Relaxed structures from a DFT study of the reaction SiH2Cl2(g) → SiH2Cl* + Cl* (dissociative adsorption) at the two atoms of one dimer (bare Si and bare Si) on otherwise H-covered Si0.25Ge0.75(001)-2×1

They can include metastable forms and reference structures, such as a clean host or a free molecule. Learned potentials proposed many of the starting structures, and made any amorphous part.

A slab (Cl2Ge83H48Si30), relaxed in r2SCAN+rVV10 with the first 64 atoms held:
163
Lattice="15.8444 0 0 0 15.8444 0 0 0 27.5" pbc="T T F"
H 1.981 0.81 6
H 5.942 0.81 6
H 9.903 0.81 6
H 13.864 0.81 6
H 1.981 3.152 6
H 5.942 3.152 6
H 9.903 3.152 6
H 13.864 3.152 6
H 1.981 4.771 6
H 5.942 4.809 6.032
H 9.903 4.771 6
H 13.864 4.771 6
H 1.981 7.113 6
H 5.942 7.075 6.032
H 9.903 7.113 6
H 13.864 7.113 6
H 1.981 8.732 6
H 5.942 8.732 6
H 9.903 8.732 6
H 13.864 8.77 6.032
H 13.864 11.036 6.032
H 1.981 11.074 6
H 5.942 11.074 6
H 9.903 11.074 6
H 1.981 12.731 6.032
H 5.942 12.731 6.032
H 9.903 12.693 6
H 13.864 12.693 6
H 1.981 14.997 6.032
H 5.942 14.997 6.032
H 9.903 15.035 6
H 13.864 15.035 6
Ge 1.981 1.981 7
Ge 5.942 1.981 7
Ge 9.903 1.981 7
Ge 13.864 1.981 7
Ge 1.981 5.942 7
Si 5.942 5.942 7
Ge 9.903 5.942 7
Ge 13.864 5.942 7
Ge 1.981 9.903 7
Ge 5.942 9.903 7
Ge 9.903 9.903 7
Si 13.864 9.903 7
Si 1.981 13.864 7
Si 5.942 13.864 7
Ge 9.903 13.864 7
Ge 13.864 13.864 7
Ge 0 1.981 8.401
Ge 3.961 1.981 8.401
Si 7.922 1.981 8.401
Ge 11.883 1.981 8.401
Ge 0 5.942 8.401
Si 3.961 5.942 8.401
Ge 7.922 5.942 8.401
Ge 11.883 5.942 8.401
Ge 0 9.903 8.401
Ge 3.961 9.903 8.401
Ge 7.922 9.903 8.401
Si 11.883 9.903 8.401
Ge 0 13.864 8.401
Ge 3.961 13.864 8.401
Si 7.922 13.864 8.401
Ge 11.883 13.864 8.401
Si 7.892 0 9.721
Si 11.917 11.861 9.736
Ge 3.961 0 9.818
Ge 11.941 -0.001 9.824
Si 15.816 0.003 9.79
Ge 7.875 3.933 9.784
Ge 3.994 3.993 9.785
Ge 11.912 3.963 9.818
Ge 15.799 3.962 9.813
Ge 0.004 7.923 9.821
Ge 3.967 7.894 9.796
Ge 7.903 7.921 9.817
Ge 11.926 7.947 9.787
Ge 3.951 11.879 9.821
Ge 7.896 11.911 9.784
Si 15.837 11.879 9.774
Ge 1.982 3.975 11.12
Ge 9.876 3.957 11.12
Si 1.993 7.95 11.126
Si 1.935 11.859 11.093
Ge 9.944 11.894 11.088
Si 1.938 15.83 11.076
Ge 9.86 15.812 11.082
Si 13.91 0.025 11.244
Ge 9.923 7.958 11.152
Ge 13.864 11.885 11.191
Ge 5.979 15.841 11.248
Ge 13.857 3.933 11.328
Ge 5.938 3.961 11.305
Ge 5.939 7.911 11.287
Ge 13.878 7.918 11.29
Ge 5.938 11.894 11.287
Ge 1.981 1.94 12.435
Si 1.977 9.912 12.403
Si 9.943 9.943 12.448
Ge 1.986 13.852 12.408
Si 9.883 13.856 12.43
Ge 9.884 1.955 12.461
Ge 9.946 5.947 12.506
Ge 1.977 5.986 12.473
Ge 13.864 13.89 12.647
Si 13.867 1.925 12.685
Ge 5.95 9.895 12.731
Ge 13.851 9.929 12.71
Ge 5.917 1.965 12.752
Ge 13.887 5.942 12.776
Ge 5.955 5.95 12.777
Ge 5.963 13.874 12.755
Ge 0.137 9.881 13.946
Si 3.834 13.879 13.947
Ge 11.75 13.867 13.928
Ge 0.076 1.973 13.971
Si 3.813 1.951 13.974
Ge 11.806 1.955 13.967
Si 0.131 5.967 13.997
Ge 11.748 9.843 14.013
Ge 3.806 9.915 13.962
Ge 8.084 9.96 13.995
Si 8.09 13.85 13.959
Ge 0.105 13.856 13.977
Ge 8.032 1.937 14.052
Ge 3.842 5.939 14.061
Ge 8.048 5.921 14.116
Ge 11.798 6.028 14.096
Si 9.084 7.946 14.834
Ge 3.198 3.897 15.242
Ge 0.705 3.983 15.22
Si 0.682 7.91 15.196
Ge 0.746 11.869 15.239
Ge 3.233 11.934 15.213
Si 8.706 11.94 15.207
Ge 11.148 11.886 15.225
Ge 3.232 15.829 15.209
Si 8.677 15.774 15.208
Ge 11.123 15.825 15.237
Ge 8.747 3.908 15.333
Ge 11.238 3.951 15.266
Ge 3.115 7.947 15.258
Ge 0.737 15.841 15.251
Si 11.306 7.957 15.488
H 6.008 8.765 16.119
H 0.136 7.953 16.584
H 3.803 11.919 16.641
H 8.138 11.931 16.587
H 8.15 15.718 16.604
H 3.791 15.81 16.64
H 3.716 3.854 16.688
H 11.766 3.869 16.709
H 0.163 3.966 16.658
H 3.588 8.034 16.723
H 0.205 11.848 16.678
H 11.679 11.948 16.666
H 0.214 15.831 16.697
H 11.67 15.793 16.673
H 8.219 3.919 16.776
Cl 5.969 6.162 17.377
Si 6.23 8.186 17.457
Cl 8.183 8.571 17.955
H 5.368 8.752 18.505

A slab (Cl2Ge83H48Si30), relaxed in r2SCAN+rVV10 with the first 64 atoms held:
163
Lattice="15.8444 0 0 0 15.8444 0 0 0 27.5" pbc="T T F"
H 1.981 0.81 6
H 5.942 0.81 6
H 9.903 0.81 6
H 13.864 0.81 6
H 1.981 3.152 6
H 5.942 3.152 6
H 9.903 3.152 6
H 13.864 3.152 6
H 1.981 4.771 6
H 5.942 4.809 6.032
H 9.903 4.771 6
H 13.864 4.771 6
H 1.981 7.113 6
H 5.942 7.075 6.032
H 9.903 7.113 6
H 13.864 7.113 6
H 1.981 8.732 6
H 5.942 8.732 6
H 9.903 8.732 6
H 13.864 8.77 6.032
H 13.864 11.036 6.032
H 1.981 11.074 6
H 5.942 11.074 6
H 9.903 11.074 6
H 1.981 12.731 6.032
H 5.942 12.731 6.032
H 9.903 12.693 6
H 13.864 12.693 6
H 1.981 14.997 6.032
H 5.942 14.997 6.032
H 9.903 15.035 6
H 13.864 15.035 6
Ge 1.981 1.981 7
Ge 5.942 1.981 7
Ge 9.903 1.981 7
Ge 13.864 1.981 7
Ge 1.981 5.942 7
Si 5.942 5.942 7
Ge 9.903 5.942 7
Ge 13.864 5.942 7
Ge 1.981 9.903 7
Ge 5.942 9.903 7
Ge 9.903 9.903 7
Si 13.864 9.903 7
Si 1.981 13.864 7
Si 5.942 13.864 7
Ge 9.903 13.864 7
Ge 13.864 13.864 7
Ge 0 1.981 8.401
Ge 3.961 1.981 8.401
Si 7.922 1.981 8.401
Ge 11.883 1.981 8.401
Ge 0 5.942 8.401
Si 3.961 5.942 8.401
Ge 7.922 5.942 8.401
Ge 11.883 5.942 8.401
Ge 0 9.903 8.401
Ge 3.961 9.903 8.401
Ge 7.922 9.903 8.401
Si 11.883 9.903 8.401
Ge 0 13.864 8.401
Ge 3.961 13.864 8.401
Si 7.922 13.864 8.401
Ge 11.883 13.864 8.401
Si 7.89 -0.001 9.719
Si 11.918 11.86 9.738
Ge 3.96 0 9.817
Ge 11.941 0 9.824
Si 15.816 0.003 9.789
Ge 7.877 3.932 9.78
Ge 3.991 3.992 9.783
Ge 11.917 3.963 9.819
Ge 15.798 3.963 9.815
Ge 0.002 7.922 9.824
Ge 3.967 7.894 9.796
Ge 7.907 7.921 9.819
Ge 11.926 7.948 9.792
Ge 3.949 11.88 9.819
Ge 7.895 11.912 9.781
Si 15.837 11.879 9.776
Ge 1.98 3.976 11.121
Ge 9.879 3.955 11.116
Si 1.992 7.95 11.127
Si 1.935 11.858 11.095
Ge 9.942 11.892 11.085
Si 1.938 15.831 11.076
Ge 9.858 15.81 11.078
Si 13.912 0.027 11.244
Ge 9.924 7.955 11.161
Ge 13.867 11.882 11.197
Ge 5.978 15.84 11.244
Ge 13.86 3.94 11.338
Ge 5.937 3.956 11.295
Ge 5.941 7.913 11.285
Ge 13.877 7.916 11.298
Ge 5.937 11.898 11.279
Ge 1.98 1.941 12.436
Si 1.981 9.911 12.406
Ge 1.986 13.852 12.407
Si 9.883 13.855 12.426
Ge 9.879 1.953 12.452
Ge 9.951 5.936 12.51
Ge 1.97 5.987 12.475
Si 9.933 9.946 12.452
Ge 13.867 13.892 12.647
Si 13.87 1.927 12.686
Ge 5.915 1.963 12.746
Ge 5.946 9.904 12.722
Ge 13.861 9.925 12.723
Ge 5.954 5.942 12.761
Ge 13.892 5.948 12.801
Ge 5.962 13.875 12.751
Si 3.835 13.88 13.944
Ge 11.751 13.874 13.924
Ge 8.028 1.936 14.046
Ge 0.078 1.976 13.975
Si 3.815 1.951 13.971
Ge 11.801 1.955 13.953
Ge 3.845 5.939 14.041
Si 0.143 5.977 14.024
Ge 0.152 9.875 13.961
Ge 3.815 9.917 13.96
Ge 11.744 9.864 14.01
Ge 8.065 9.976 13.999
Ge 0.107 13.857 13.978
Si 8.089 13.855 13.954
Ge 8.04 5.907 14.102
Ge 11.793 6.011 14.121
Si 9.031 7.948 14.806
Ge 3.21 3.901 15.234
Ge 0.717 3.982 15.228
Si 0.735 7.915 15.222
Ge 0.754 11.872 15.241
Ge 3.241 11.935 15.211
Ge 11.144 11.901 15.227
Si 8.703 11.953 15.209
Ge 3.235 15.83 15.207
Si 8.676 15.776 15.204
Ge 11.121 15.831 15.231
Ge 8.737 3.901 15.334
Ge 11.228 3.928 15.278
Ge 3.177 7.945 15.271
Ge 0.74 15.842 15.252
Si 11.237 7.97 15.437
H 0.196 7.971 16.611
H 3.813 11.924 16.638
H 8.14 11.949 16.591
H 8.148 15.72 16.599
H 3.795 15.81 16.638
H 11.757 3.79 16.71
H 3.741 3.87 16.677
H 0.187 3.952 16.671
H 3.718 8.011 16.709
H 0.213 11.854 16.68
H 11.677 11.959 16.668
H 0.218 15.831 16.699
H 11.67 15.801 16.667
H 8.195 3.918 16.773
Cl 13.745 6.023 17.721
Cl 10.509 5.912 18.642
H 12.188 8.261 18.661
Si 12.314 6.824 18.946
H 12.719 6.548 20.335

A slab (Cl2Ge83H48Si30), relaxed in r2SCAN+rVV10 with the first 64 atoms held:
163
Lattice="15.8444 0 0 0 15.8444 0 0 0 27.5" pbc="T T F"
H 1.981 0.81 6
H 5.942 0.81 6
H 9.903 0.81 6
H 13.864 0.81 6
H 1.981 3.152 6
H 5.942 3.152 6
H 9.903 3.152 6
H 13.864 3.152 6
H 1.981 4.771 6
H 5.942 4.809 6.032
H 9.903 4.771 6
H 13.864 4.771 6
H 1.981 7.113 6
H 5.942 7.075 6.032
H 9.903 7.113 6
H 13.864 7.113 6
H 1.981 8.732 6
H 5.942 8.732 6
H 9.903 8.732 6
H 13.864 8.77 6.032
H 13.864 11.036 6.032
H 1.981 11.074 6
H 5.942 11.074 6
H 9.903 11.074 6
H 1.981 12.731 6.032
H 5.942 12.731 6.032
H 9.903 12.693 6
H 13.864 12.693 6
H 1.981 14.997 6.032
H 5.942 14.997 6.032
H 9.903 15.035 6
H 13.864 15.035 6
Ge 1.981 1.981 7
Ge 5.942 1.981 7
Ge 9.903 1.981 7
Ge 13.864 1.981 7
Ge 1.981 5.942 7
Si 5.942 5.942 7
Ge 9.903 5.942 7
Ge 13.864 5.942 7
Ge 1.981 9.903 7
Ge 5.942 9.903 7
Ge 9.903 9.903 7
Si 13.864 9.903 7
Si 1.981 13.864 7
Si 5.942 13.864 7
Ge 9.903 13.864 7
Ge 13.864 13.864 7
Ge 0 1.981 8.401
Ge 3.961 1.981 8.401
Si 7.922 1.981 8.401
Ge 11.883 1.981 8.401
Ge 0 5.942 8.401
Si 3.961 5.942 8.401
Ge 7.922 5.942 8.401
Ge 11.883 5.942 8.401
Ge 0 9.903 8.401
Ge 3.961 9.903 8.401
Ge 7.922 9.903 8.401
Si 11.883 9.903 8.401
Ge 0 13.864 8.401
Ge 3.961 13.864 8.401
Si 7.922 13.864 8.401
Ge 11.883 13.864 8.401
Si 7.892 0 9.721
Si 11.918 11.86 9.739
Ge 3.96 0 9.817
Ge 11.941 -0.001 9.825
Si 15.815 0.003 9.791
Ge 7.877 3.932 9.782
Ge 3.992 3.992 9.782
Ge 11.917 3.963 9.818
Ge 15.797 3.962 9.815
Ge 0.002 7.923 9.823
Ge 3.965 7.894 9.794
Ge 7.904 7.921 9.816
Ge 11.926 7.948 9.789
Ge 3.949 11.88 9.82
Ge 7.896 11.912 9.783
Si 15.836 11.879 9.777
Ge 1.98 3.974 11.119
Ge 9.881 3.953 11.116
Si 1.992 7.951 11.126
Si 1.935 11.857 11.096
Ge 9.944 11.893 11.087
Si 1.937 15.83 11.076
Ge 9.86 15.811 11.083
Si 13.91 0.027 11.247
Ge 9.922 7.957 11.152
Ge 13.865 11.88 11.199
Ge 5.979 15.84 11.245
Ge 13.858 3.939 11.338
Ge 5.937 3.957 11.296
Ge 5.938 7.913 11.281
Ge 13.876 7.917 11.295
Ge 5.937 11.897 11.281
Ge 1.98 1.94 12.435
Si 1.979 9.91 12.408
Si 9.935 9.943 12.447
Ge 1.985 13.852 12.407
Si 9.882 13.855 12.431
Ge 9.883 1.956 12.461
Ge 9.949 5.94 12.498
Ge 1.972 5.987 12.469
Ge 13.864 13.89 12.65
Si 13.866 1.929 12.691
Ge 5.915 1.964 12.745
Ge 5.944 9.9 12.721
Ge 13.854 9.922 12.724
Ge 5.953 5.946 12.758
Ge 13.886 5.949 12.795
Ge 5.961 13.874 12.752
Si 3.834 13.879 13.944
Ge 11.749 13.87 13.93
Ge 8.027 1.94 14.047
Ge 0.077 1.975 13.975
Si 3.814 1.951 13.971
Ge 11.801 1.961 13.972
Ge 3.845 5.94 14.04
Si 0.141 5.976 14.011
Ge 11.736 9.843 14.015
Ge 0.147 9.873 13.961
Ge 3.813 9.914 13.962
Ge 8.07 9.966 13.987
Ge 0.106 13.855 13.978
Si 8.086 13.853 13.958
Ge 8.045 5.92 14.087
Ge 11.782 6.031 14.109
Si 9.039 7.951 14.836
Ge 3.209 3.902 15.233
Ge 0.715 3.984 15.222
Si 0.728 7.909 15.217
Ge 0.752 11.87 15.241
Ge 3.239 11.934 15.212
Si 8.699 11.941 15.205
Ge 11.141 11.888 15.224
Ge 3.234 15.829 15.207
Si 8.672 15.778 15.206
Ge 11.118 15.828 15.238
Ge 8.726 3.914 15.328
Ge 11.22 3.952 15.277
Ge 3.171 7.942 15.273
Ge 0.739 15.841 15.251
Si 11.267 7.967 15.495
H 0.178 7.951 16.604
H 3.811 11.924 16.639
H 8.134 11.926 16.586
H 8.144 15.723 16.601
H 3.794 15.81 16.638
H 3.737 3.872 16.676
H 11.746 3.86 16.72
H 0.179 3.965 16.663
H 3.708 8.007 16.713
H 0.212 11.853 16.68
H 11.669 11.945 16.668
H 0.218 15.831 16.698
H 11.661 15.795 16.676
H 8.179 3.929 16.764
Cl 7.449 8.115 17.518
H 10.059 8.901 18.454
Cl 9.809 6.024 18.638
Si 9.042 7.901 18.811
H 8.505 8.069 20.172
